Relaxed structures: amorphous SiO2/HfO2 with an oxide layer of 75% Bi and 25% Ge

Each slab has the added oxide between SiO2 below and HfO2 above. Learned potentials melted, quenched and relaxed it. DFT then relaxed only its middle, for up to 12 steps.

A slab (Bi6Ge2Hf24O109Si24), relaxed in r2SCAN:
165
Lattice="10.5 0 0 0 10.5 0 0 0 29" pbc="T T F"
O 4.412 6.795 5.001
O 7.144 5.593 5.103
O 6.762 8.245 5.141
O 9.366 8.758 5.149
O 7.743 0.365 5.335
O 1.712 7.989 5.332
O 1.966 5.513 5.537
Si 6.051 6.814 5.516
O 9.973 4.476 5.584
Si 2.872 6.86 5.722
Si 7.913 9.271 5.73
O 7.751 3.126 5.88
Si 8.308 4.665 5.906
O 5.55 1.588 6.011
Si 0.274 8.526 5.969
Si 7.18 1.645 6.21
Si 0.908 4.649 6.443
O 0.64 10.018 6.46
O 3.124 0.401 6.562
O 1.903 3.441 6.966
Si 4.538 0.977 7.129
O 5.881 6.712 7.128
O 10.245 7.582 7.169
O 8.402 5.485 7.303
O 3.268 7.054 7.3
Si 1.796 0.036 7.432
O 7.734 9.245 7.379
O 4.245 4.676 7.504
O 7.498 1.3 7.788
O 0.429 5.288 7.876
Si 4.544 6.226 7.886
Si 3.195 3.532 7.978
Si 9.655 6.299 7.954
O 5.365 10.351 7.979
O 4.045 2.17 8.087
O 1.057 1.199 8.326
Si 6.973 10.341 8.337
O 2.264 9.379 8.477
O 2.366 3.425 9.385
O 9.273 6.24 9.529
O 4.656 6.305 9.487
Si 1.313 2.181 9.628
O 7.71 10.04 9.701
Bi 8.776 4.133 9.917
Si 2.262 9.894 10.123
O 10.468 2.853 10.213
O 2.002 0.977 10.509
O 1.044 9.107 10.848
O 3.742 9.656 10.861
Si 4.182 5.825 10.979
O 4.239 4.208 11.087
Si 7.83 0.021 11.23
O 8.08 1.631 11.255
O 4.58 1.659 11.404
O 2.733 6.408 11.424
O 6.312 10.167 11.668
Si 4.76 0.106 11.768
O 9.171 9.962 11.936
O 8.072 4.151 11.952
O 5.157 6.499 12.118
Si 4.059 3.003 12.175
Si 0.148 9.274 12.214
Ge 8.418 2.596 12.684
O 10.199 7.8 12.684
O 2.587 2.76 12.838
Bi 3.397 7.57 13.062
O 4.436 10.334 13.336
O 5.103 3.332 13.373
O 1.072 9.907 13.37
O 9.974 2.946 13.563
O 9.812 5.524 13.588
O 7.59 1.864 14.001
Bi 5.979 5.086 14.02
Si 10.378 6.961 14.024
O 6.934 9.602 14.283
O 1.492 6.807 14.367
O 4.042 6.022 14.534
Hf 1.653 2.357 14.562
Si 9.782 4.265 14.569
Si 5.437 10.043 14.613
O 0.187 0.975 15.304
O 0.725 4.158 15.33
O 4.631 8.784 15.328
Bi 8.336 0.464 15.4
O 9.65 7.464 15.368
O 2.83 1.056 15.502
O 3.102 3.549 15.513
O 8.502 4.38 15.509
Hf 2.428 5.439 15.602
O 5.574 0.792 15.668
Bi 1.44 9.827 15.661
O 5.863 3.977 15.882
Hf 4.542 2.378 16.354
O 8.573 2.167 16.976
Hf 5.423 8.171 17.042
O 7.333 8.531 17.102
Hf 7.463 3.929 17.233
O 2.435 6.292 17.28
Hf 9.128 7.51 17.353
O 10.378 9.128 17.362
O 5.34 6.355 17.645
O 5.91 2.707 17.927
O 0.646 2.109 17.991
O 3.383 2.282 18.051
O 8.045 5.71 18.084
Si 9.539 2.037 18.336
O 0.002 6.248 18.302
O 4.947 9.6 18.314
O 2.146 10.042 18.45
Ge 2.04 1.332 18.888
O 9.123 0.606 18.979
O 8.964 3.455 18.979
Hf 1.974 6.171 19.235
O 8.959 8.241 19.332
Hf 0.105 9.537 19.372
Bi 7.224 9.707 19.361
O 3.518 4.837 19.499
Hf 5.098 6.074 19.623
O 3.51 7.531 19.623
Hf 4.843 2.6 19.667
Hf 9.45 5.327 19.688
Hf 3.745 9.522 19.868
O 3.398 1.071 20.123
O 6.072 4.352 20.112
O 0.781 4.68 20.091
O 1.06 7.922 20.125
O 6.105 7.892 20.148
O 0.867 0.804 20.174
O 6.035 1.039 20.171
O 10.044 2.66 21.748
O 10.043 6.159 21.748
O 10.042 9.659 21.748
O 4.79 2.661 21.772
O 4.789 6.161 21.771
O 4.789 9.66 21.772
O 2.072 2.653 21.957
O 7.317 2.663 21.956
O 2.071 6.155 21.955
O 7.316 6.16 21.956
O 2.072 9.656 21.958
O 7.314 9.661 21.958
Hf 0.957 0.905 22.236
Hf 0.957 4.404 22.233
Hf 0.957 7.906 22.233
Hf 6.202 0.911 22.253
Hf 6.202 4.41 22.254
Hf 6.202 7.909 22.253
Hf 8.794 2.66 23.336
Hf 8.794 6.158 23.335
Hf 8.793 9.659 23.336
Hf 3.537 2.654 23.355
Hf 3.536 6.155 23.353
Hf 3.537 9.654 23.355
O 4.832 0.908 23.728
O 10.085 0.909 23.704
O 4.833 4.408 23.729
O 10.088 4.406 23.704
O 4.833 7.906 23.728
O 10.086 7.91 23.703
O 2.389 0.904 23.776
O 7.646 0.912 23.771
O 2.389 4.405 23.771
O 7.648 4.411 23.772
O 2.389 7.904 23.771
O 7.647 7.909 23.77

A slab (Bi6Ge2Hf24O109Si24), relaxed in r2SCAN:
165
Lattice="10.5 0 0 0 10.5 0 0 0 30" pbc="T T F"
O 4.008 6.889 5.489
O 0.987 2.714 5.627
O 1.86 5.415 5.615
O 1.375 8.033 5.673
O 0.278 0.039 5.82
O 5.607 4.732 5.859
O 6.736 7.254 5.874
O 9.162 8.438 6.027
Si 2.464 6.873 6.086
O 5.872 1.86 6.21
Si 0.933 4.253 6.249
Si 5.41 6.345 6.183
Si 0.179 8.973 6.326
O 9.908 4.815 6.354
Si 1.073 1.298 6.479
O 6.916 9.828 6.473
O 2.594 0.757 6.7
Si 6.163 3.413 6.677
O 7.766 3.491 6.695
Si 7.649 8.38 6.665
Si 6.219 0.589 7.207
Si 8.824 4.387 7.495
O 2.664 7.051 7.706
O 1.383 4.031 7.778
O 5.21 6.527 7.782
O 4.829 0.07 7.903
O 0.377 8.959 7.925
O 0.527 1.597 8.009
Si 3.307 0.58 8.155
O 5.564 3.476 8.177
O 8.032 5.595 8.175
O 7.292 1.156 8.319
O 7.77 8.082 8.275
Si 3.836 6.4 8.633
O 9.531 3.603 8.735
O 3.392 2.081 8.777
Si 0.557 3.048 8.757
O 3.46 4.846 8.756
Si 4.21 3.451 9.041
O 2.446 10.055 9.117
Si 7.993 6.816 9.229
Si 0.731 9.73 9.287
O 9.762 0.07 9.513
Si 8.244 0.729 9.583
O 4.11 6.998 10.103
O 9.334 6.952 10.101
O 6.758 6.67 10.236
O 8.398 2.15 10.331
O 1.013 2.961 10.304
O 4.729 3.315 10.588
O 0.719 8.736 10.559
O 7.332 10.329 10.6
Si 5.402 6.783 11.079
Si 10.02 7.866 11.283
Si 8.337 2.465 11.891
Si 0.745 2.795 11.919
O 8.844 8.793 11.909
Si 5.419 3.822 11.954
O 5.347 5.432 11.954
O 5.381 7.971 12.135
Si 7.899 10.075 12.118
O 6.98 3.335 12.173
O 9.693 3.319 12.266
O 0.868 1.265 12.357
O 0.182 6.915 12.383
O 8.424 1.034 12.654
O 1.839 3.653 12.736
Bi 2.032 8.07 13.151
O 4.594 3.388 13.267
O 6.813 9.727 13.253
O 0.431 9.418 13.396
Si 6.102 8.289 13.573
O 2.767 10.331 13.556
Si 1.196 0.307 13.673
Bi 8.752 5.634 13.68
Ge 3.021 3.546 14.048
O 7.157 7.195 14.088
O 4.969 8.543 14.682
O 2.664 5.047 14.903
Bi 4.531 0.197 15.003
O 0.815 1.03 15.069
O 7.53 4.735 15.133
O 10.187 5.255 15.126
O 1.752 7.696 15.119
O 3.264 2.303 15.222
Bi 5.486 5.623 15.663
Ge 1.194 5.079 15.983
O 2.968 10.17 16.435
Hf 1.898 1.625 16.665
O 1.171 3.484 16.675
O 5.69 0.001 16.894
O 3.957 6.891 16.942
Hf 2.409 8.133 16.891
Bi 8.094 3.619 16.965
O 5.803 3.893 16.955
Bi 7.223 8.717 17.056
O 6.503 6.672 17.189
O 1.15 6.278 17.264
O 8.945 5.232 18.216
O 9.056 8.471 18.234
O 8.728 1.004 18.314
O 1.014 1.068 18.35
O 3.587 1.755 18.353
O 1.009 8.595 18.416
O 3.74 4.923 18.621
Hf 10.169 6.828 18.742
O 3.56 8.63 18.653
Hf 4.815 10.389 18.719
Hf 4.917 6.858 18.786
Hf 5.07 3.372 18.887
O 6.086 8.688 18.854
O 7.159 3.289 18.979
Hf 10.098 10.191 18.973
O 5.934 1.255 19.615
O 6.054 5.399 19.674
O 1.378 3.325 20.04
O 1.279 6.626 20.018
Hf 2.248 1.538 20.105
Hf 7.882 1.572 20.061
Hf 7.951 4.96 20.117
Hf 2.469 4.934 20.187
Hf 2.284 8.554 20.219
O 1.142 10.249 20.438
O 9.127 6.572 20.46
O 3.684 10.336 20.517
O 8.937 3.249 20.648
O 3.92 3.254 20.611
O 3.793 6.866 20.558
O 9.013 10.438 20.604
O 7.839 1.529 22.246
O 7.842 5.03 22.243
O 7.838 8.539 22.243
O 2.588 1.525 22.257
O 2.588 5.024 22.258
O 2.584 8.532 22.258
O 10.37 1.53 22.449
O 5.116 5.03 22.444
O 10.37 5.027 22.445
O 5.114 8.53 22.445
O 5.116 1.527 22.451
O 10.367 8.531 22.45
Hf 4.003 3.277 22.738
Hf 9.255 3.277 22.728
Hf 4.002 6.779 22.738
Hf 9.257 6.779 22.727
Hf 4 10.278 22.741
Hf 9.254 10.281 22.731
Hf 1.34 1.526 23.843
Hf 6.594 1.527 23.834
Hf 1.339 5.024 23.841
Hf 6.592 5.03 23.828
Hf 1.338 8.528 23.844
Hf 6.591 8.53 23.83
O 2.636 3.274 24.214
O 7.887 3.28 24.199
O 2.637 6.777 24.214
O 7.889 6.782 24.196
O 2.636 10.277 24.219
O 7.887 10.281 24.206
O 0.192 3.279 24.265
O 5.447 3.282 24.259
O 0.194 6.776 24.259
O 5.448 6.78 24.258
O 0.192 10.279 24.265
O 5.446 10.276 24.263

A slab (Bi6Ge2Hf24O109Si24), relaxed in r2SCAN:
165
Lattice="10.5 0 0 0 10.5 0 0 0 30" pbc="T T F"
O 7.545 0.778 5.426
O 10.329 0.141 5.542
O 1.851 8.677 5.653
O 4.796 1.503 5.769
O 2.276 0.732 5.919
O 6.737 3.185 5.938
O 2.401 5.958 5.871
O 8.548 8.969 6.149
Si 8.825 0.057 6.154
Si 6.364 1.635 6.183
O 4.416 7.71 6.155
Si 1.202 10.078 6.247
O 6.147 5.694 6.349
Si 2.773 7.508 6.307
O 2.776 3.269 6.429
Si 3.366 1.736 6.536
Si 2.027 4.667 6.839
O 0.393 4.509 6.885
Si 6.69 4.343 7.05
O 9.346 6.672 7.09
Si 5.548 6.995 7.111
Si 8.456 7.984 7.415
O 8.212 4.478 7.593
O 6.854 7.806 7.623
O 8.913 0.657 7.686
Si 9.656 5.201 7.701
O 6.475 1.238 7.765
O 0.888 9.844 7.837
O 2.497 7.604 7.906
O 3.584 1.217 8.052
O 5.593 3.934 8.192
O 2.55 5.073 8.327
O 4.798 6.534 8.471
Si 7.773 1.135 8.748
O 9.142 8.653 8.719
Si 3.217 6.475 8.817
Si 0.05 9.358 9.139
O 10.115 5.268 9.248
O 8.511 2.425 9.376
Si 3.366 1.653 9.635
O 7.261 0.099 9.887
O 10.12 0.188 9.945
Si 5.621 3.895 9.895
O 4.365 2.876 10.072
O 0.888 8.435 10.153
O 1.951 2.134 10.417
O 2.799 6.679 10.368
O 5.711 5.433 10.524
O 3.323 0.253 10.557
Si 9.584 5.503 10.717
O 8.222 6.346 10.679
O 6.487 8.179 10.83
Si 8.331 2.841 10.934
O 6.75 3.196 10.874
Si 1.501 7.312 11.13
Si 6.688 6.587 11.214
Si 7.113 9.654 11.215
O 9.249 4.087 11.414
Si 9.74 0.281 11.512
O 0.309 6.237 11.466
Si 2.174 0.961 11.595
O 8.88 1.624 11.848
O 8.688 9.546 11.827
O 0.748 0.342 12.148
O 6.215 10.401 12.311
O 1.96 7.87 12.564
O 6.688 6.475 12.823
O 3.041 1.28 12.919
Bi 4.495 10.263 13.521
Bi 1.716 4.022 13.625
Bi 8.532 6.791 13.84
Si 1.682 7.404 14.14
O 0.938 5.973 14.211
O 3.537 4.389 14.513
O 8.433 4.804 14.501
O 0.617 8.517 14.722
O 3.124 7.436 14.876
O 5.192 1 14.993
O 0.872 2.981 15.123
O 7.541 7.544 15.536
Bi 4.237 5.821 15.755
O 0.175 0.405 15.886
Si 0.45 9.348 16.141
Ge 8.31 4.549 16.193
Bi 6.842 0.868 16.546
O 6.75 4.223 16.839
Hf 0.544 2.144 16.869
O 1.841 9.036 16.931
Bi 3.728 0.918 17.012
O 9.393 3.39 17
O 9.735 8.669 17.001
O 5.566 9.756 16.992
O 9.127 5.929 17.09
Ge 8.376 7.579 17.081
O 2.657 5.711 17.215
O 2.434 2.855 17.345
O 5.43 2.151 17.525
Hf 2.257 7.528 18.106
O 0.939 0.78 18.417
O 7.372 7.922 18.446
O 7.307 0.211 18.719
O 4.165 7.622 18.715
Hf 2.355 4.234 18.824
Hf 6.242 3.841 18.881
Hf 9.481 4.544 18.937
O 0.762 5.866 18.868
O 4.186 0.127 18.983
O 4.399 4.781 18.963
Hf 5.777 9.245 19.012
O 7.608 5.41 19.052
O 0.487 3.217 19.156
O 8.143 2.937 19.337
O 1.789 8.111 19.891
O 2.786 2.608 20.052
Hf 0.914 1.359 20.216
O 5.824 2.416 20.271
Hf 7.633 1.258 20.357
Hf 4.414 6.295 20.38
O 9.366 7.738 20.411
Hf 7.67 6.757 20.524
O 5.921 7.716 20.52
Hf 4.162 1.276 20.61
Hf 0.577 6.863 20.717
O 9.533 0.707 20.796
O 2.521 5.477 20.778
O 5.999 5.157 20.888
O 9.525 5.193 20.862
O 5.964 10.391 20.863
O 2.418 0.202 20.96
O 0.723 3.399 22.483
O 4.224 3.398 22.48
O 7.727 3.4 22.478
O 0.716 8.65 22.475
O 4.225 8.649 22.475
O 7.735 8.65 22.475
O 0.723 0.677 22.669
O 4.224 0.674 22.671
O 7.726 0.677 22.666
O 0.722 5.925 22.671
O 4.223 5.923 22.672
O 7.724 5.926 22.667
Hf 2.471 4.809 22.965
Hf 5.974 4.81 22.962
Hf 9.472 4.808 22.963
Hf 2.471 10.063 22.958
Hf 5.977 10.061 22.957
Hf 9.474 10.058 22.96
Hf 0.723 2.143 24.064
Hf 4.225 2.146 24.062
Hf 7.726 2.144 24.06
Hf 0.721 7.397 24.059
Hf 4.224 7.396 24.058
Hf 7.726 7.396 24.058
O 2.474 3.439 24.438
O 5.976 3.438 24.433
O 9.47 3.436 24.436
O 2.47 8.689 24.426
O 5.976 8.689 24.427
O 9.475 8.688 24.438
O 2.474 0.997 24.486
O 5.975 0.997 24.485
O 9.474 0.993 24.488
O 2.472 6.25 24.487
O 5.974 6.248 24.485
O 9.471 6.244 24.487

A slab (Bi6Ge2Hf24O109Si24), relaxed in r2SCAN:
165
Lattice="10.5 0 0 0 10.5 0 0 0 29" pbc="T T F"
O 3.939 5.173 5.028
O 6.318 6.711 5.005
O 8.316 8.392 5.183
O 9.181 1.003 5.325
O 1.421 1.264 5.259
O 1.202 4.577 5.323
O 3.978 0.631 5.46
O 8.992 4.563 5.521
O 10.44 6.802 5.531
O 5.67 9.144 5.491
O 0.269 9.429 5.459
O 6.534 1.057 5.684
Si 5.37 5.598 5.696
Si 0.126 0.5 5.842
Si 6.825 8.054 5.766
O 6.305 4.277 5.853
Si 2.709 4.539 5.915
Si 9.786 8.22 5.89
Si 10.389 5.257 6.004
Si 5.329 0.082 6.134
Si 2.78 1.459 6.128
O 3.137 3.019 6.213
Si 7.97 1.132 6.406
Si 7.769 4.099 6.511
O 8.038 2.604 7.041
O 4.993 6.322 7.097
O 2.613 5.385 7.3
O 7.034 8.044 7.395
O 0.086 0.824 7.455
O 9.595 8.329 7.505
O 8.042 10.459 7.518
O 2.591 0.856 7.629
O 10.423 5.112 7.638
O 5.168 0.045 7.757
O 7.86 4.992 7.861
Si 3.793 6.082 8.14
Si 8.206 8.943 8.084
Si 1.27 0.757 8.556
Si 9.235 4.966 8.73
O 3.487 7.472 8.925
O 1.442 2.229 9.236
O 4.278 4.907 9.24
Si 5 0.609 9.261
O 4.588 2.176 9.417
O 9.496 3.626 9.577
O 9.052 6.244 9.724
O 8.078 8.959 9.668
O 0.881 10.26 9.766
O 6.49 0.594 9.903
O 3.969 9.998 9.983
Si 4.7 3.641 10.217
Si 3.708 8.381 10.275
Si 7.652 10.245 10.583
Bi 0.755 3.438 10.674
O 6.242 3.839 10.799
O 9.026 0.52 10.856
O 5.085 7.893 11.012
Si 0.089 0.22 11.146
O 2.35 8.08 11.155
Si 8.848 6.357 11.325
O 3.613 3.526 11.428
O 0.581 1.615 11.814
O 10.307 6.958 11.785
O 7.515 7.129 11.847
O 8.577 4.857 11.907
O 7.035 9.619 11.919
Si 1.027 8.012 12.136
Si 6.304 8.176 12.066
Si 7.167 4.021 12.167
O 0.353 9.493 12.171
Bi 3.196 1.826 12.861
O 7.601 2.673 12.996
O 5.301 1.069 13.066
O 6.218 4.663 13.315
O 5.62 8.403 13.533
O 1.513 7.511 13.608
O 3.224 9.965 13.709
Ge 5.002 10.033 13.894
Bi 2.085 5.395 13.985
O 4.069 2.901 14.458
Hf 6.1 2.984 14.464
O 3.93 5.946 14.547
O 1.349 2.494 14.569
Bi 9.824 1.976 14.749
Bi 2.133 9.088 15.343
O 0.099 10.043 15.252
O 5.281 10.375 15.531
O 7.173 1.944 15.884
O 1.264 5.168 15.881
O 8.111 9.794 16.011
O 6.21 4.332 16.11
Hf 5.113 6.16 16.149
O 9.435 3.509 16.166
Bi 2.693 2.722 16.4
O 2.46 0.515 16.548
Si 9.616 9.966 16.537
O 3.478 7.534 16.682
O 6.617 7.21 16.802
Hf 6.594 0.092 16.983
O 9.802 0.899 17.317
Hf 7.705 3.388 17.362
Hf 0.185 4.766 17.524
O 8.861 5.643 17.599
O 9.881 8.73 17.59
O 4.221 5.531 17.858
O 4.843 9.542 17.901
O 4.085 1.864 18.047
O 1.159 3.002 17.989
Hf 8.148 7.418 18.146
Ge 2.86 7.03 18.264
Hf 3.12 0.053 18.394
O 6.893 1.623 18.353
O 1.454 6.03 18.494
O 7.288 9.377 18.586
O 2.079 8.662 18.661
O 9.243 3.383 18.911
O 6.518 4.012 18.959
Hf 10.384 1.764 19.099
O 1.446 0.45 19.432
Hf 5.343 2.247 19.499
Hf 5.327 5.458 19.53
O 6.67 7.03 19.545
Hf 0.188 9.087 19.538
Hf 5.657 8.847 19.551
O 4.053 7.296 19.769
O 9.394 7.581 19.886
O 9.443 0.165 19.967
O 4.47 0.277 20.036
O 4.189 3.826 20.058
O 0.106 2.044 21.615
O 5.356 2.045 21.617
O 5.356 5.55 21.617
O 0.106 5.554 21.613
O 0.108 9.051 21.614
O 5.357 9.051 21.617
O 2.829 2.054 21.81
O 8.078 2.055 21.81
O 2.829 5.554 21.811
O 8.078 5.554 21.809
O 2.829 9.053 21.81
O 8.08 9.052 21.81
Hf 3.944 0.304 22.1
Hf 9.194 0.304 22.098
Hf 3.943 3.804 22.103
Hf 9.192 3.805 22.1
Hf 3.944 7.305 22.1
Hf 9.194 7.304 22.098
Hf 1.358 2.051 23.199
Hf 6.609 2.051 23.201
Hf 1.357 5.553 23.199
Hf 6.609 5.553 23.201
Hf 1.358 9.052 23.199
Hf 6.61 9.052 23.2
O 0.065 0.303 23.571
O 2.506 0.303 23.623
O 5.316 0.304 23.573
O 7.757 0.302 23.623
O 0.066 3.805 23.569
O 2.506 3.803 23.627
O 5.316 3.803 23.575
O 7.757 3.805 23.627
O 0.065 7.305 23.571
O 2.506 7.303 23.625
O 5.316 7.307 23.573
O 7.758 7.301 23.625

A slab (Bi6Ge2Hf24O109Si24), relaxed in r2SCAN:
165
Lattice="10.5 0 0 0 10.5 0 0 0 30" pbc="T T F"
O 1.486 5.811 5.373
O 2.027 2.975 5.629
O 1.448 0.438 5.667
O 0.643 8.482 5.73
O 9.312 0.175 6.048
O 3.98 1.221 6.044
O 10.128 4.132 6.126
Si 1.259 4.335 6.087
O 6.756 0.891 6.21
Si 1.515 7.2 6.282
O 5.111 9.277 6.291
Si 0.287 9.986 6.289
Si 2.407 1.551 6.363
O 3.102 7.544 6.496
Si 5.26 0.381 6.615
Si 8.188 0.898 7.022
Si 4.492 8.036 7.174
O 8.543 2.497 7.349
O 7.865 5.227 7.303
Si 9.067 4.085 7.381
O 5.612 6.841 7.37
O 1.867 4.511 7.59
O 0.76 6.857 7.688
O 0.387 9.993 7.912
O 2.063 1.444 7.993
O 5.217 0.581 8.216
Si 6.961 6.324 8.168
O 8.077 10.421 8.367
Si 0.943 5.465 8.509
O 10.018 4.666 8.632
O 7.754 7.709 8.601
O 4.125 8.691 8.631
Si 0.948 0.635 8.913
Si 7.754 9.162 9.343
Si 4.861 9.972 9.324
O 10.267 1.544 9.543
Bi 4.031 3.71 9.498
O 6.513 5.511 9.469
O 5.801 2.772 9.889
O 6.276 9.419 9.915
O 1.597 5.73 9.957
O 1.701 0.014 10.197
O 4.18 0.049 10.622
O 2.871 2.376 10.585
O 8.769 9.026 10.607
O 8.05 2.035 10.895
Si 9.668 1.952 11.03
Si 6.918 5.78 11.037
Si 2.835 0.818 11.056
O 8.372 6.468 11.113
Si 6.654 2.792 11.257
O 4.058 4.702 11.321
O 10.262 3.428 11.363
O 0.309 7.574 11.377
Si 1.455 6.426 11.454
O 5.712 6.76 11.529
Si 9.205 7.782 11.585
O 6.963 4.332 11.726
O 2.941 6.963 11.886
Si 4.332 6.099 12.104
O 9.992 0.955 12.246
O 5.882 2.011 12.447
O 0.952 5.375 12.564
O 2.747 0.873 12.653
Si 0.183 3.968 12.834
O 8.776 8.004 13.123
Bi 7.006 0.196 13.222
Bi 3.526 2.791 13.329
O 1.254 2.984 13.57
O 4.724 5.722 13.61
O 5.457 9.264 13.653
O 9.337 4.065 13.751
Bi 0.411 0.837 14.197
O 9.047 10.118 14.564
Si 9.077 8.499 14.669
O 2.649 9.392 14.653
O 6.705 1.147 15.017
Ge 4.352 9.205 14.961
O 0.059 7.977 15.07
O 4.101 1.92 15.167
O 2.841 4.811 15.152
Si 9.339 3.651 15.363
O 9.88 2.143 15.463
Bi 4.729 5.617 15.648
O 3.984 7.591 15.736
O 7.927 8.073 15.745
Si 5.374 1.286 15.929
O 10.397 4.794 15.929
Hf 1.799 8.106 15.935
O 7.962 3.776 16.199
Ge 1.561 4.691 16.344
O 4.977 10.193 16.315
O 1.88 6.317 17.108
O 5.796 2.059 17.276
O 1.814 3.273 17.269
O 1.619 9.418 17.283
Bi 7.479 9.341 17.443
Hf 7.346 3.131 18.029
O 6.323 7.837 18.366
O 8.504 1.57 18.545
O 6.321 4.918 18.496
O 8.907 8.067 18.588
O 3.706 4.721 18.745
O 8.829 4.689 18.729
O 3.683 8.196 18.762
O 3.194 1.185 18.985
Hf 7.639 6.38 19.072
Hf 2.558 6.462 19.125
Hf 2.302 9.778 19.11
Hf 2.336 3.109 19.15
O 1.31 4.996 19.692
O 1.31 7.898 19.793
O 0.483 10.277 19.768
O 0.561 2.626 19.927
O 6.037 2.792 19.912
O 5.952 10.097 19.863
Hf 9.557 1.233 20.164
Hf 5.112 4.655 20.212
Hf 5.119 8.276 20.189
Hf 4.852 1.187 20.277
Hf 9.996 4.473 20.306
Hf 9.959 8.438 20.27
O 6.283 6.473 20.547
O 9.076 6.465 20.68
O 3.639 3.054 20.792
O 3.735 6.433 20.759
O 3.586 9.854 20.801
O 8.716 9.953 20.813
O 8.728 2.986 20.867
O 4.805 1.208 22.424
O 10.052 1.217 22.412
O 4.809 4.71 22.421
O 10.054 4.714 22.415
O 4.809 8.202 22.427
O 10.056 8.211 22.416
O 2.278 1.203 22.608
O 7.525 1.218 22.615
O 2.279 4.702 22.609
O 7.527 4.719 22.62
O 2.283 8.201 22.614
O 7.527 8.214 22.619
Hf 3.395 2.954 22.901
Hf 8.64 2.967 22.9
Hf 3.397 6.45 22.904
Hf 8.642 6.466 22.904
Hf 3.395 9.954 22.906
Hf 8.64 9.966 22.899
Hf 0.805 1.205 23.996
Hf 6.056 1.212 24.009
Hf 0.806 4.703 23.999
Hf 6.056 4.713 24.011
Hf 0.807 8.203 24
Hf 6.058 8.21 24.013
O 1.954 2.951 24.422
O 4.762 2.962 24.378
O 7.205 2.964 24.431
O 10.013 2.962 24.372
O 1.952 6.45 24.423
O 4.759 6.454 24.386
O 7.204 6.466 24.437
O 10.011 6.461 24.378
O 1.95 9.953 24.423
O 4.759 9.96 24.385
O 7.202 9.964 24.428
O 10.009 9.966 24.37
